Relaxed point defects in RuPt5Ni6 (Pmmm)

Each is one defect in a periodic cell, named by the atoms that it adds and removes. Nearby atoms may have rearranged, and its site needn't be the most stable one. Unless it was free, the lattice is the bulk crystal's, which may come from another functional.

One interstitial H atom (HNi24Pt20Ru4, net moment 36.1 μB), relaxed in r2SCAN with the lattice free:
49
Lattice="7.6359 0 0 -11.4539 0 7.1886 11.4539 -11.4431 0" pbc="T T T"
Pt 7.634 -7.618 0.007
Pt 11.452 -3.825 0.007
Ni 7.634 -9.574 1.792
Ni 11.452 -9.601 1.792
Ni 5.716 -7.669 1.792
Ni 9.552 -7.669 1.792
Ni 3.816 -5.725 1.792
Ni 7.634 -5.718 1.792
Ni 1.898 -3.774 1.792
Ni 5.734 -3.774 1.792
Ni 3.816 -1.869 1.792
Ni -0.002 -1.841 1.792
Ni -1.852 0 1.792
Ni 1.848 0 1.792
H 3.816 0 1.792
Pt 5.724 -9.561 3.592
Pt 9.545 -9.561 3.592
Pt 3.816 -7.614 3.595
Pt 7.634 -7.618 3.577
Pt 1.907 -5.721 3.586
Pt 5.725 -5.721 3.586
Pt -0.002 -3.828 3.595
Pt 3.816 -3.825 3.577
Pt -1.909 -1.882 3.592
Pt 1.906 -1.882 3.592
Ru -3.82 0 3.645
Ru -0.002 0 3.599
Ni 3.816 -9.591 5.385
Ni 7.634 -9.591 5.388
Ni 1.907 -7.66 5.386
Ni 5.725 -7.66 5.386
Ni -0.002 -5.721 5.386
Ni 3.816 -5.721 5.386
Ni -1.911 -3.782 5.386
Ni 1.907 -3.782 5.386
Ni -3.82 -1.852 5.388
Ni -0.002 -1.852 5.385
Ni -5.729 0 5.386
Ni -1.911 0 5.386
Ru -7.638 0 7.127
Pt 1.906 -9.561 7.18
Pt 5.727 -9.561 7.18
Pt -0.002 -7.614 7.177
Pt -1.911 -5.721 7.186
Pt 1.907 -5.721 7.186
Pt -3.82 -3.828 7.177
Pt -9.548 -1.882 7.18
Pt -5.727 -1.882 7.18
Ru -3.82 0 7.173
